Relaxed structures: amorphous SiO2/HfO2 with an oxide layer of 50% In and 50% Lu

Each slab has the added oxide between SiO2 below and HfO2 above. Learned potentials melted, quenched and relaxed it. DFT then relaxed only its middle, for up to 12 steps.

A slab (Hf24In4Lu4O108Si24), relaxed in r2SCAN:
164
Lattice="10.5 0 0 0 10.5 0 0 0 29" pbc="T T F"
O 5.556 5.339 5.269
O 2.915 6.08 5.296
O 3.831 10.454 5.309
O 4.749 7.971 5.39
O 6.627 9.704 5.413
O 1.243 9.675 5.544
O 7.293 3.114 5.822
Si 4.431 6.442 5.775
O 9.223 9.119 5.811
Si 5.069 9.499 5.848
O 1.045 4.351 5.93
O 0.517 7.113 5.928
Si 2.395 0.167 6.107
O 1.891 1.73 6.162
O 9.864 2.401 6.233
Si 1.555 5.878 6.186
Si 6.113 4.17 6.268
Si 0.204 8.68 6.32
Si 7.862 9.688 6.489
Si 0.844 2.901 6.666
O 4.822 3.277 6.74
Si 8.362 2.306 6.799
O 8.015 0.734 6.978
O 4.457 6.346 7.389
O 5.171 9.845 7.448
O 6.718 4.893 7.607
O 2.683 10.059 7.594
O 7.599 8.615 7.704
O 1.917 5.953 7.767
O 0.293 8.938 7.927
Si 4.509 2.993 8.32
O 8.348 3.036 8.27
O 0.941 3.118 8.28
Si 4.021 10.445 8.429
O 3.85 1.557 8.519
Si 3.371 5.82 8.452
Si 7.117 3.914 8.85
O 3.652 4.265 8.869
O 5.873 2.934 9.194
Si 7.852 8.877 9.3
O 0.833 0.683 9.425
Si 0.396 9.616 9.372
O 3.37 6.888 9.64
Si 0.701 2.297 9.711
O 7.722 7.376 9.841
O 3.893 9.567 9.81
O 9.344 9.491 9.885
O 6.939 9.992 9.968
O 7.449 4.795 10.162
O 1.439 8.68 10.198
Si 3.004 8.297 10.339
O 9.866 2.618 10.556
O 1.784 3.018 10.727
Si 8.176 6.138 10.748
O 9.75 5.889 10.813
Lu 7.919 0.227 11.661
Lu 0.099 4.285 11.731
O 4.394 5.172 11.758
O 3.318 7.818 11.897
In 3.339 3.444 11.997
O 3.66 1.307 12.147
O 7.131 2.308 12.321
O 7.657 6.585 12.264
O 1.338 10.194 12.448
O 1.964 5.342 12.493
Si 3.372 6.213 12.471
O 6.141 10.093 12.645
O 8.88 9.031 12.714
Si 2.431 0.688 13.072
O 9.129 4.152 13.344
Si 8.304 7.619 13.323
In 5.459 1.45 13.351
Si 8.141 2.863 13.505
In 0.368 8.825 13.608
O 9.107 1.549 13.726
O 1.729 2.053 13.662
O 3.956 6.639 13.938
O 9.743 7.065 13.972
Lu 5.119 8.776 13.969
O 4.247 3.07 14.207
O 3.165 10.317 14.301
O 7.156 7.915 14.459
O 7.202 2.996 14.83
O 5.643 0.258 15.098
O 1.915 8.023 15.241
Lu 9.995 5.327 15.298
O 0.201 10.057 15.314
Hf 2.355 3.05 15.355
O 2.196 5.023 15.407
Hf 10.032 1.46 15.523
O 0.248 3.342 15.546
In 5.608 3.507 15.935
Hf 3.194 6.65 15.866
O 4.944 7.715 15.935
O 8.149 5.773 16.076
Hf 2.158 9.903 16.08
O 8.138 0.663 16.251
Si 6.519 0.463 16.415
O 1.683 1.353 16.369
Hf 6.869 7.165 16.448
O 3.773 2.982 16.845
O 5.498 5.39 16.859
O 6.58 9.457 17.104
O 5.867 1.669 17.332
O 0.392 6.27 17.252
O 3.562 9.506 17.445
O 9.128 8.411 17.523
O 9.854 1.707 17.566
O 1.176 8.874 17.919
Si 0.001 7.703 17.981
O 3.036 6.082 18.058
Hf 8.948 10.402 18.094
O 6.552 7.19 18.487
Hf 4.052 2.211 18.648
Hf 4.938 5.846 18.745
O 2.236 3.495 18.846
Hf 0.698 2.106 19.006
Hf 1.217 5.315 19.019
Hf 6.038 9.158 19.032
O 2.394 0.905 19.056
Hf 2.785 9.44 19.234
O 7.527 10.425 19.328
O 4.84 3.916 19.427
O 10.314 3.944 19.448
O 4.673 0.165 19.497
O 0.045 7.141 19.501
O 4.377 7.772 19.547
O 10.257 0.339 19.566
O 6.205 2.141 21.149
O 0.956 2.141 21.151
O 0.957 5.641 21.154
O 6.207 5.642 21.151
O 0.96 9.136 21.156
O 6.207 9.138 21.152
O 3.679 2.149 21.345
O 8.928 2.14 21.343
O 8.929 5.644 21.347
O 3.678 5.651 21.347
O 3.679 9.146 21.347
O 8.931 9.14 21.347
Hf 4.794 0.397 21.633
Hf 10.045 0.391 21.634
Hf 4.794 3.899 21.633
Hf 10.044 3.892 21.634
Hf 4.796 7.398 21.636
Hf 10.048 7.392 21.639
Hf 2.208 2.147 22.735
Hf 7.456 2.14 22.734
Hf 2.208 5.647 22.739
Hf 7.459 5.641 22.736
Hf 2.211 9.145 22.74
Hf 7.46 9.14 22.736
O 0.913 0.397 23.109
O 6.161 0.395 23.108
O 0.912 3.897 23.109
O 6.162 3.895 23.108
O 0.917 7.392 23.114
O 6.167 7.393 23.11
O 3.355 0.398 23.158
O 8.604 0.391 23.158
O 3.355 3.898 23.159
O 8.604 3.889 23.157
O 3.36 7.399 23.166
O 8.609 7.393 23.164

A slab (Hf24In4Lu4O108Si24), relaxed in r2SCAN:
164
Lattice="10.5 0 0 0 10.5 0 0 0 29" pbc="T T F"
O 7.792 6.409 5.288
O 9.318 0.576 5.401
O 6.5 4.325 5.441
O 5.131 6.697 5.396
O 0.735 9.336 5.425
O 4.4 3.028 5.478
O 9.634 3.344 5.572
O 7.236 1.981 5.726
O 1.735 3.892 5.663
O 2.828 7.731 5.685
O 10.344 5.91 5.779
Si 6.416 5.857 5.862
Si 5.953 2.95 6.043
O 9.013 8.357 6.041
Si 8.843 1.992 6.062
Si 9.833 9.723 6.138
Si 0.259 4.372 6.182
Si 9.035 6.769 6.243
Si 2.049 9.017 6.283
Si 3.193 3.701 6.391
O 2.794 10.474 6.39
Si 3.943 6.858 6.498
O 3.531 5.275 6.872
O 3.059 2.506 7.513
O 6.294 5.914 7.492
O 9.304 1.963 7.631
O 5.747 2.725 7.632
Si 2.815 0.906 7.743
O 4.352 7.884 7.735
O 9.842 10.011 7.738
O 0.318 4.396 7.81
O 8.743 6.346 7.816
O 1.593 8.544 7.765
O 1.346 0.961 8.434
Si 10.226 0.905 8.465
O 3.918 0.04 8.628
Si 7.461 5.685 8.594
O 7.516 4.09 8.911
Si 4.221 8.961 8.923
Si 6.442 2.865 9.083
O 1.258 6.39 9.185
Si 0.796 4.851 9.272
Si 1.592 7.952 9.286
O 7.089 1.428 9.427
O 5.586 8.888 9.708
O 7.32 6.736 9.849
O 2.041 4.013 9.893
O 3.092 8.295 9.899
O 9.609 0.906 9.962
O 5.397 3.351 10.196
O 7.966 9.429 10.219
O 10.057 4.572 10.31
Si 8.07 0.552 10.396
Si 6.875 8.24 10.392
O 0.646 8.628 10.399
O 4.702 5.821 11.111
O 1.951 1.77 11.254
Si 2.242 3.332 11.36
Si 4.99 4.305 11.459
O 7.633 0.965 11.9
Si 10.053 4.084 11.862
O 6.477 7.94 11.917
Si 0.792 8.268 12.005
O 3.65 3.605 12.068
O 9.478 2.639 12.179
Lu 4.175 7.531 12.243
O 1.976 7.221 12.317
O 1.136 4.062 12.375
O 9.81 7.873 12.527
O 6.124 4.179 12.602
In 2.442 0.564 12.744
O 3.998 9.675 12.661
O 9.424 5.185 12.819
Lu 8.011 6.814 12.871
O 0.937 9.637 12.917
Si 8.469 1.721 13.094
O 9.208 0.566 13.908
O 7.638 2.75 14.05
Si 6.614 4.043 14.163
Lu 0.559 5.512 14.311
O 7.267 5.538 14.42
O 4.918 7.68 14.413
Hf 9.868 9.203 14.383
O 8.172 8.149 14.556
O 2.988 0.882 14.699
Hf 4.252 9.64 14.693
O 0.588 7.46 14.958
O 5.517 3.856 15.309
O 2.286 5.437 15.631
O 2.629 9.029 15.636
In 6.674 7.234 15.672
O 5.638 10.01 15.996
O 10.276 4.556 16.059
O 10.409 9.912 16.137
Hf 2.037 7.318 16.444
Lu 1.837 0.402 16.556
O 0.952 2.289 17.214
Hf 1.846 4.129 17.177
O 7.447 5.729 17.157
In 5.673 4.187 17.336
O 3.913 7.943 17.509
O 7.001 8.284 17.507
O 7.459 3.038 17.563
O 3.722 3.304 17.616
Hf 9.008 4.395 17.65
O 0.391 7.542 17.602
O 3.593 0.342 17.873
Hf 5.259 9.517 17.867
In 9.787 9.36 18.071
O 2.404 5.872 18.191
O 0.983 0.006 18.64
O 0.43 4.528 18.564
O 8.919 0.644 18.651
O 5.484 5.708 18.819
O 5.843 0.531 19.014
Hf 7.267 6.912 19.004
Hf 0.317 1.762 19.127
Hf 3.969 1.878 19.109
Hf 7.402 1.799 19.17
O 8.924 5.724 19.173
Hf 3.856 6.891 19.211
Hf 0.43 6.487 19.274
O 5.612 2.978 19.634
O 9.11 2.977 19.614
O 9.086 8.138 19.604
O 5.524 8.196 19.637
O 2.135 2.629 19.674
O 2.058 7.813 19.759
O 0.342 1.684 21.3
O 3.84 1.685 21.3
O 7.341 1.686 21.301
O 0.342 6.936 21.292
O 3.843 6.937 21.291
O 7.344 6.936 21.293
O 0.343 4.211 21.49
O 3.839 4.211 21.487
O 7.341 4.213 21.489
O 0.342 9.463 21.489
O 3.847 9.464 21.488
O 7.346 9.465 21.486
Hf 2.091 3.094 21.782
Hf 5.59 3.097 21.779
Hf 9.091 3.096 21.781
Hf 2.095 8.348 21.772
Hf 5.595 8.348 21.773
Hf 9.093 8.347 21.775
Hf 0.343 0.431 22.883
Hf 3.845 0.431 22.882
Hf 7.344 0.432 22.883
Hf 0.344 5.683 22.877
Hf 3.841 5.684 22.875
Hf 7.342 5.684 22.877
O 2.091 6.976 23.244
O 5.593 6.979 23.247
O 9.095 6.977 23.249
O 2.09 1.724 23.258
O 5.588 1.728 23.255
O 9.094 1.726 23.255
O 2.093 4.534 23.306
O 5.59 4.538 23.301
O 9.091 4.536 23.304
O 2.095 9.782 23.302
O 5.597 9.785 23.304
O 9.091 9.783 23.307

A slab (Hf24In4Lu4O108Si24), relaxed in r2SCAN:
164
Lattice="10.5 0 0 0 10.5 0 0 0 29" pbc="T T F"
O 3.676 7.601 5.191
O 3.082 10.198 5.325
O 5.307 5.463 5.406
O 2.122 2.226 5.488
O 2.661 4.949 5.481
O 0.123 4.007 5.683
O 5.762 9.239 5.698
Si 3.829 6.07 5.788
O 0.396 0.261 5.916
O 7.866 4.524 5.94
O 7.292 7.121 5.931
Si 4.127 9.036 5.87
O 8.884 2.026 6.041
Si 1.704 3.715 6.044
O 8.358 9.813 5.995
Si 1.979 0.696 6.064
Si 6.698 5.622 6.287
Si 9.169 3.607 6.365
Si 7.172 8.71 6.364
Si 9.377 0.523 6.493
O 3.804 6.419 7.371
O 4.008 9.13 7.487
O 1.901 3.538 7.647
O 2.336 0.606 7.658
O 6.119 5.39 7.839
O 9.402 3.874 7.95
O 7.287 8.563 7.998
O 9.405 0.626 8.12
O 8.967 6.445 8.234
Si 3.455 10.267 8.482
Si 4.685 5.792 8.562
Si 9.754 5.168 8.855
O 0.86 5.498 8.907
Si 8.414 7.812 8.908
O 4.608 0.813 9.005
Si 2.026 4.313 9.047
O 9.721 8.795 9.084
O 3.594 4.704 9.191
Si 9.739 10.38 9.48
O 2.698 9.486 9.698
O 5.033 6.687 9.865
O 0.623 0.341 10.14
O 1.465 3.451 10.295
O 8.497 0.192 10.447
O 9.236 5.154 10.407
O 7.888 7.413 10.38
Si 4.786 0.616 10.663
In 1.779 7.973 10.804
O 3.309 1.184 11.143
O 6.187 1.318 11.224
Si 8.974 6.531 11.247
Si 1.817 0.505 11.266
O 4.913 9.667 11.324
O 10.281 7.519 11.409
Si 4.664 6.342 11.453
O 3.072 6.66 11.603
Si 7.643 0.714 11.695
O 5.288 4.885 11.844
Si 1.224 3.248 11.893
O 1.127 1.661 12.21
O 1.772 9.624 12.177
O 8.439 1.906 12.43
O 10.277 3.837 12.422
O 2.478 3.943 12.62
O 5.474 7.211 12.643
O 8.35 6.441 12.743
O 7.579 9.908 12.711
Lu 5.523 9.188 13.219
Si 9.143 3.068 13.3
In 9.132 8.482 13.319
In 6.494 5.379 13.423
O 0.499 7.535 13.901
O 7.948 3.869 14.08
Si 2.719 4.135 14.213
Lu 1.705 9.272 14.255
O 10.264 10.229 14.349
O 10.015 2.453 14.538
O 1.433 5.065 14.636
O 3.76 9.419 14.554
O 4.017 4.982 14.709
O 2.672 2.695 14.913
Si 0.962 6.509 15.069
O 8.255 8.151 15.147
Si 9.959 1.029 15.265
O 6.176 9.804 15.334
O 6.468 5.622 15.536
O 2.073 7.471 15.846
O 8.447 0.964 15.894
In 8.309 6.331 16.27
O 10.399 6.343 16.266
Lu 7.435 3.041 16.355
Hf 4.536 9.433 16.395
O 0.537 1.072 16.497
Hf 7.801 9.572 16.546
Hf 4.632 5.432 16.607
Lu 2.455 2.269 16.887
O 5.442 3.568 16.992
O 4.775 7.524 17.097
O 3.716 0.57 17.212
O 9.977 8.891 17.287
O 8.464 4.53 17.437
O 2.861 4.338 17.459
O 7.56 7.79 17.649
Hf 1.132 7.603 17.729
O 6.07 9.774 17.833
O 1.979 9.428 17.973
O 7.003 2 18.229
Hf 0.195 0.055 18.367
O 8.605 10.414 18.541
O 5.45 5.574 18.582
O 10.136 6.626 18.82
O 1.633 1.383 18.923
O 2.41 6.658 18.869
Hf 5.676 3.489 19.044
Hf 5.882 7.524 18.993
Hf 3.22 0.139 19.266
Hf 8.957 8.219 19.265
Hf 6.587 0.401 19.369
O 4.792 1.399 19.447
Hf 2.251 4.815 19.387
Hf 9.003 5.005 19.408
O 7.718 6.571 19.744
O 0.402 4.107 19.776
O 4.298 8.963 19.758
O 0.252 9.097 19.838
O 3.887 3.806 19.943
O 7.459 3.796 19.951
O 7.18 8.98 19.986
O 2.247 10.386 21.547
O 5.747 10.389 21.541
O 9.238 10.388 21.543
O 2.249 5.138 21.551
O 5.751 5.14 21.553
O 9.24 5.139 21.555
O 2.251 2.609 21.74
O 5.748 2.612 21.745
O 9.246 2.612 21.743
O 2.25 7.859 21.742
O 5.753 7.858 21.746
O 9.249 7.858 21.743
Hf 0.5 3.725 22.032
Hf 4 3.725 22.034
Hf 7.497 3.728 22.037
Hf 0.499 8.973 22.028
Hf 4.002 8.972 22.026
Hf 7.499 8.974 22.027
Hf 2.249 1.136 23.13
Hf 5.748 1.134 23.13
Hf 9.245 1.138 23.129
Hf 2.25 6.388 23.134
Hf 5.751 6.387 23.139
Hf 9.249 6.389 23.139
O 0.5 5.091 23.506
O 4 5.091 23.509
O 7.497 5.091 23.517
O 0.492 10.341 23.499
O 4.001 10.338 23.5
O 7.494 10.341 23.501
O 0.5 2.281 23.552
O 3.997 2.281 23.559
O 7.497 2.283 23.559
O 0.5 7.534 23.557
O 4 7.533 23.557
O 7.502 7.536 23.561

A slab (Hf24In4Lu4O108Si24), relaxed in r2SCAN:
164
Lattice="10.5 0 0 0 10.5 0 0 0 29" pbc="T T F"
O 2.317 4.683 5.15
O 4.77 3.497 5.344
O 10.159 4.002 5.313
O 4.715 6.122 5.421
O 7.372 3.883 5.702
Si 3.841 4.795 5.743
O 1.594 2.268 5.924
Si 1.159 3.825 5.939
O 6.919 7.622 5.955
O 6.469 1.469 6.176
Si 6.066 3.047 6.227
O 2.811 0.039 6.296
Si 8.874 3.632 6.264
O 8.157 9.908 6.297
Si 5.41 7.195 6.431
O 4.389 8.449 6.499
O 8.982 2.022 6.558
O 9.612 7.793 6.711
Si 8.081 8.376 6.838
Si 7.846 0.887 6.853
Si 2.26 1.358 7.073
Si 3.17 9.232 7.19
O 3.602 4.779 7.342
O 1.856 8.238 7.356
O 1.033 4.197 7.526
O 8.996 4.578 7.587
O 5.712 3.369 7.799
Si 0.318 7.854 7.832
O 3.384 2.216 7.885
O 5.585 6.609 7.946
O 1.217 0.791 8.175
Si 4.162 3.597 8.284
O 7.768 0.681 8.439
Si 10.361 4.846 8.44
O 7.567 8.204 8.398
O 0.245 6.421 8.605
O 3.718 9.927 8.566
O 10.392 9.069 8.808
Si 6.699 6.987 9.049
Si 0.528 10.483 9.408
O 7.576 5.686 9.525
Si 8.236 1.284 9.823
O 9.792 0.925 9.911
O 7.871 2.876 9.905
O 4.009 3.896 9.872
O 9.905 4.438 9.95
Si 8.289 4.393 10.214
O 5.948 7.539 10.341
In 3.525 9.763 10.572
O 1.561 10.271 10.625
O 7.198 0.549 10.83
Si 3.586 4.397 11.365
O 2.053 4.982 11.389
O 7.915 4.701 11.804
O 4.555 5.658 11.783
Si 5.173 7.208 11.752
O 3.952 8.238 11.848
O 4.683 0.55 12.021
Si 6.266 0.939 12.091
O 8.974 8.979 12.266
O 9.513 1.139 12.453
O 6.452 2.517 12.456
O 3.748 3.387 12.619
Lu 8.403 7.022 12.614
Si 1.24 5.063 12.816
O 10.437 6.068 12.91
O 6.326 7.227 12.865
Si 7.344 3.722 13.03
Si 8.78 10.339 13.027
O 0.876 3.525 13.201
O 7.114 0.158 13.295
O 8.68 3.349 13.878
Lu 3.754 1.358 14.029
Hf 10.382 2.076 13.989
O 2.145 5.704 14.031
O 6.49 4.568 14.09
Lu 4.288 4.886 14.298
O 1.579 0.851 14.546
O 9.147 0.036 14.642
O 8.786 7.36 14.655
Lu 0.428 6.853 14.966
O 5.341 0.71 15.297
O 4.187 3.001 15.392
Hf 7.295 0.338 15.494
O 3.289 9.777 15.534
O 6.7 8.796 15.583
O 0.684 8.939 15.742
Si 1.75 10.169 15.706
In 8.056 4.256 15.771
O 7.255 2.288 15.941
O 10.192 2.471 15.936
Si 7.751 7.591 15.901
O 4.27 5.954 16.071
O 9.914 5.374 16.151
O 7.144 6.143 16.314
Hf 5.32 2.326 16.894
In 4.926 9.426 16.965
O 1.374 0.321 17.233
O 8.668 8.095 17.2
O 6.779 0.181 17.485
O 6.646 4.045 17.529
Hf 5.301 5.73 17.63
Hf 0.292 2.188 17.722
O 1.432 3.999 17.669
O 0.87 7.3 17.807
O 4.271 0.905 17.852
O 5.903 7.656 17.936
Hf 10.349 9.218 17.949
Hf 10.461 5.429 18.062
O 9.499 0.664 18.197
O 4.324 3.626 18.197
O 9.463 3.517 18.505
O 3.511 8.895 18.482
O 3.658 5.972 18.93
In 2.777 0.316 19.127
O 8.83 5.916 19.071
Hf 7.539 7.588 19.139
Hf 7.738 0.317 19.231
Hf 2.718 4.08 19.186
Hf 2.386 7.468 19.207
Hf 7.679 4.08 19.261
O 8.991 9.054 19.424
O 1.654 2.17 19.515
O 1.182 9.267 19.615
O 6.906 2.193 19.665
O 1.258 5.625 19.743
O 6.441 5.705 19.699
O 6.508 9.296 19.796
O 2.505 0.468 21.34
O 7.756 0.461 21.348
O 2.503 3.97 21.344
O 7.754 3.967 21.348
O 2.498 7.477 21.342
O 7.75 7.466 21.346
O 5.23 0.468 21.541
O 10.479 0.469 21.535
O 5.23 3.968 21.542
O 10.478 3.97 21.536
O 5.225 7.468 21.539
O 10.474 7.471 21.536
Hf 1.095 2.219 21.825
Hf 6.345 2.217 21.834
Hf 1.092 5.722 21.827
Hf 6.342 5.72 21.832
Hf 1.094 9.22 21.824
Hf 6.343 9.218 21.832
Hf 3.758 0.467 22.926
Hf 9.013 0.465 22.928
Hf 3.758 3.967 22.928
Hf 9.01 3.967 22.929
Hf 3.755 7.469 22.927
Hf 9.008 7.468 22.928
O 2.466 2.22 23.297
O 7.719 2.22 23.303
O 10.159 2.217 23.349
O 2.463 5.724 23.298
O 7.716 5.72 23.302
O 2.465 9.224 23.298
O 7.716 9.217 23.305
O 4.907 2.217 23.354
O 4.903 5.719 23.355
O 10.157 5.719 23.351
O 4.906 9.216 23.354
O 10.159 9.218 23.351

A slab (Hf24In4Lu4O108Si24), relaxed in r2SCAN:
164
Lattice="10.5 0 0 0 10.5 0 0 0 29" pbc="T T F"
O 1.498 8.148 5.142
O 9.318 9.075 5.244
O 4.139 8.991 5.272
O 6.758 9.815 5.511
O 3.448 6.298 5.562
Si 2.994 7.885 5.745
Si 0.307 8.926 5.933
O 0.81 10.486 6.036
Si 5.265 9.789 6.198
Si 8.231 9.89 6.17
O 5.073 0.924 6.372
O 8.931 0.849 6.562
O 4.364 3.748 6.603
O 0.397 2.699 6.814
Si 3.603 5.219 6.823
Si 0.012 1.104 6.925
Si 4.455 2.186 7.209
O 2.082 4.79 7.253
O 2.952 1.601 7.408
O 2.825 8.132 7.353
O 10.45 8.149 7.351
O 5.263 8.869 7.575
O 8.076 9.159 7.603
Si 1.056 3.74 7.923
O 4.382 6.175 7.93
O 8.307 6.559 8.023
Si 4.171 7.804 8.211
Si 9.045 8.014 8.181
O 0.596 0.721 8.423
O 5.297 2.321 8.608
Si 2.056 1.378 8.741
O 6.665 4.502 8.723
O 10.365 4.466 8.729
O 1.81 2.934 9.14
Si 7.469 5.823 9.261
Si 6.03 3.329 9.597
O 3.762 8.331 9.658
O 9.622 8.06 9.775
O 2.825 0.578 9.869
O 6.424 6.859 10.011
Si 10.044 4.684 10.299
O 8.513 5.227 10.361
O 7.142 2.597 10.502
O 4.936 3.949 10.587
O 0.488 5.905 10.73
Si 0.062 7.435 10.994
O 10.341 3.401 11.229
O 1.562 8.117 11.199
Si 3.175 8.414 11.153
Si 2.674 0.797 11.474
Si 5.972 7.19 11.585
O 1.118 1.097 11.792
O 8.959 1.292 11.844
Si 3.985 3.641 11.815
Si 7.421 1.838 11.88
O 3.555 2.085 11.876
O 2.897 4.863 11.882
O 4.356 7.537 11.877
O 6.41 0.575 11.99
O 6.826 8.536 11.99
O 3.254 9.854 11.97
Si 10.374 2.074 12.152
O 9.7 7.385 12.402
O 6.318 5.942 12.473
Si 6.652 9.815 12.963
O 7.226 2.668 13.282
O 4.582 4.025 13.326
Si 3.139 4.967 13.522
O 8.919 4.838 13.551
Si 9.229 6.407 13.659
O 10.342 2.302 13.761
O 2.058 3.998 14.12
Lu 6.695 4.745 14.071
O 5.574 9.407 14.095
O 7.873 10.202 14.066
O 3.437 6.36 14.317
O 7.928 6.998 14.462
In 8.562 1.635 14.611
O 0.028 6.349 14.691
In 3.741 8.765 14.797
O 2.568 10.399 14.758
Lu 0.331 4.093 15.204
Lu 7.159 8.566 15.562
O 5.361 4.85 15.888
In 0.348 7.916 15.891
O 8.892 3.08 16.018
O 5.154 7.937 16.239
O 2.32 8.021 16.282
Hf 3.833 6.006 16.363
O 9.142 8.885 16.381
In 2.259 0.802 16.491
O 2.036 5.059 16.523
O 1.051 2.452 16.651
O 3.615 2.055 17.689
O 0.839 10.142 17.826
O 7.211 1.971 17.854
O 7.098 9.773 17.93
Lu 5.522 3.317 18.047
Hf 2.056 3.602 18.004
O 7.311 4.604 18.015
O 7.211 7.314 17.955
O 0.205 7.45 18.042
O 3.721 9.838 18.047
Hf 8.811 3.304 18.067
O 0.065 4.453 18.057
O 3.856 4.691 18.083
O 3.746 7.227 18.152
Hf 2.072 8.467 18.421
Hf 5.451 8.464 18.374
Hf 8.832 8.451 18.373
O 9.213 1.745 19.337
Hf 7.191 0.69 19.413
Hf 3.731 0.767 19.518
O 1.885 1.849 19.499
Hf 0.353 0.611 19.581
Hf 7.226 5.846 19.583
Hf 0.187 5.855 19.57
O 5.441 1.781 19.66
Hf 3.775 5.884 19.699
O 1.941 7.018 19.844
O 8.968 6.993 19.804
O 5.525 7.069 19.849
O 1.989 4.522 19.942
O 9.027 9.772 19.905
O 5.512 4.529 20.026
O 8.941 4.475 20.034
O 5.491 9.786 19.986
O 2.016 9.755 20.068
O 0.247 0.407 21.683
O 3.732 0.4 21.677
O 7.252 0.402 21.682
O 0.249 5.656 21.677
O 3.749 5.652 21.681
O 7.23 5.655 21.682
O 0.243 3.133 21.88
O 3.742 3.123 21.864
O 7.237 3.129 21.87
O 0.247 8.379 21.87
O 3.746 8.375 21.872
O 7.249 8.379 21.88
Hf 1.995 4.247 22.161
Hf 5.487 4.249 22.165
Hf 8.99 4.244 22.163
Hf 1.996 9.497 22.163
Hf 5.495 9.49 22.161
Hf 8.999 9.498 22.169
Hf 0.244 1.661 23.266
Hf 3.74 1.66 23.258
Hf 7.24 1.663 23.261
Hf 0.247 6.913 23.26
Hf 3.745 6.909 23.265
Hf 7.244 6.908 23.267
O 1.991 0.369 23.638
O 5.49 0.368 23.625
O 8.997 0.37 23.64
O 1.997 5.619 23.632
O 5.49 5.617 23.643
O 8.992 5.619 23.629
O 1.997 2.811 23.689
O 5.487 2.809 23.689
O 8.986 2.81 23.688
O 1.995 8.061 23.691
O 5.494 8.059 23.692
O 9 8.059 23.692

A slab (Hf24In4Lu4O108Si24), relaxed in r2SCAN:
164
Lattice="10.5 0 0 0 10.5 0 0 0 29" pbc="T T F"
O 9.98 6.447 5.228
O 8.835 9.25 5.248
O 1.002 4.284 5.574
O 8.344 1.584 5.655
Si 9.176 7.733 5.866
O 4.013 0.08 6.029
O 3.7 4.014 5.991
O 8.813 4.104 5.969
O 5.351 8.254 6.022
O 2.123 1.965 6.094
Si 10.143 5.045 6.068
O 7.734 7.048 6.058
Si 8.335 0.041 6.177
O 6.27 3.27 6.239
Si 2.203 3.553 6.399
Si 7.845 2.907 6.49
O 1.362 9.98 6.453
O 6.756 10.362 6.516
O 5.545 5.747 6.609
Si 5.262 9.753 6.645
Si 2.582 0.539 6.682
Si 6.294 7.138 6.739
Si 5.084 4.227 6.808
O 10.095 8.07 7.163
O 9.394 0.018 7.432
Si 0.196 9.522 7.518
O 10.331 5.324 7.67
O 1.98 3.914 7.988
O 7.871 2.614 8.105
O 4.989 9.603 8.232
O 2.798 0.661 8.281
O 6.611 7.559 8.286
O 4.756 4.007 8.377
Si 0.583 4.335 8.717
O 10.26 2.956 8.89
O 0.914 9.46 8.967
Si 5.787 8.579 9.248
Si 1.95 0.046 9.469
Si 8.762 2.668 9.475
Si 4.971 3.617 9.937
O 6.069 2.406 10.058
O 4.619 7.872 10.123
O 0.855 4.992 10.16
O 6.849 9.225 10.273
O 1.225 1.189 10.384
O 9.067 1.297 10.391
O 2.959 9.855 10.509
O 8.284 3.78 10.587
O 2.15 7.205 10.592
O 3.624 3.016 10.657
O 5.17 5.022 10.752
Si 3.306 8.273 10.926
Si 10.342 0.817 11.305
Si 1.37 5.974 11.336
O 0.106 9.782 11.694
Lu 3.018 1.502 11.822
In 6.57 1.482 11.804
Si 7.252 8.985 11.865
O 8.435 7.913 12.046
O 0.104 6.591 12.121
Si 7.771 3.971 12.155
O 4.831 0.582 12.372
O 7.705 10.425 12.425
O 2.271 5.293 12.502
O 3.262 8.506 12.526
O 6.259 3.564 12.639
In 4.322 4.591 12.576
O 8.222 5.404 12.649
O 5.944 8.407 12.619
O 0.233 1.657 12.661
Si 9.15 6.711 12.829
O 8.444 2.675 12.919
In 1.457 9.388 13.16
O 3.1 2.903 13.434
Si 9.77 2.391 13.832
Hf 4.837 9.529 13.775
O 2.872 0.395 13.97
O 10.392 3.808 14.179
O 9.411 6.922 14.403
Lu 1.755 4.46 14.634
Si 3.238 1.828 14.711
O 3.946 5.074 14.73
O 3.858 8.29 14.954
O 1.022 9.003 14.996
O 9.492 1.444 15.096
O 6.244 9.492 15.184
O 4.729 1.893 15.311
O 2.146 2.449 15.73
Hf 10.337 7.88 15.86
O 1.614 6.334 16.024
Hf 3.73 6.762 16.003
O 8.81 9.24 16.07
Lu 4.895 3.809 16.393
Si 7.233 9.414 16.397
O 5.505 5.961 16.65
Hf 9.395 0.797 17
O 7.273 0.377 17.155
O 0.465 10.211 17.365
O 6.537 3.02 17.557
O 3.763 10.377 17.645
O 0.004 2.302 17.749
O 6.903 8.401 17.654
Lu 2.046 1.182 17.838
O 3.842 2.561 17.849
In 5.428 1.165 17.903
O 3.111 4.981 17.863
O 3.532 7.63 17.86
O 0.15 7.697 17.854
Hf 1.714 6.46 18.261
Hf 6.157 6.555 18.429
O 7.734 5.462 18.687
O 0.435 5.164 18.925
O 9.017 10.459 19.061
Hf 0.142 9.158 19.311
Hf 3.707 9.16 19.274
Hf 0.06 3.392 19.411
Hf 3.72 3.769 19.427
Hf 7.015 3.762 19.376
O 5.288 5.049 19.441
Hf 7.347 9.395 19.529
O 1.92 10.222 19.514
O 5.54 10.315 19.511
O 1.913 2.648 19.797
O 5.345 2.561 19.938
O 8.723 2.754 19.889
O 1.86 7.683 19.878
O 5.486 7.834 19.879
O 8.838 8.049 19.948
O 0.108 3.787 21.536
O 3.606 3.785 21.54
O 7.111 3.79 21.542
O 0.112 9.036 21.549
O 3.621 9.039 21.547
O 7.117 9.041 21.552
O 0.113 1.262 21.731
O 3.612 1.263 21.737
O 7.113 1.267 21.743
O 0.113 6.515 21.735
O 3.612 6.516 21.735
O 7.112 6.517 21.742
Hf 1.861 2.381 22.021
Hf 5.362 2.381 22.028
Hf 8.864 2.382 22.024
Hf 1.863 7.632 22.029
Hf 5.364 7.633 22.034
Hf 8.864 7.635 22.035
Hf 0.11 5.045 23.119
Hf 3.609 5.046 23.121
Hf 7.111 5.046 23.126
Hf 0.115 10.3 23.127
Hf 3.614 10.297 23.129
Hf 7.114 10.299 23.133
O 1.859 3.756 23.49
O 5.36 3.756 23.495
O 8.861 3.757 23.493
O 1.866 9.007 23.498
O 5.364 9.009 23.503
O 8.864 9.008 23.506
O 1.861 0.949 23.552
O 5.361 0.949 23.557
O 8.867 0.95 23.554
O 1.861 6.196 23.55
O 5.358 6.195 23.557
O 8.863 6.197 23.555
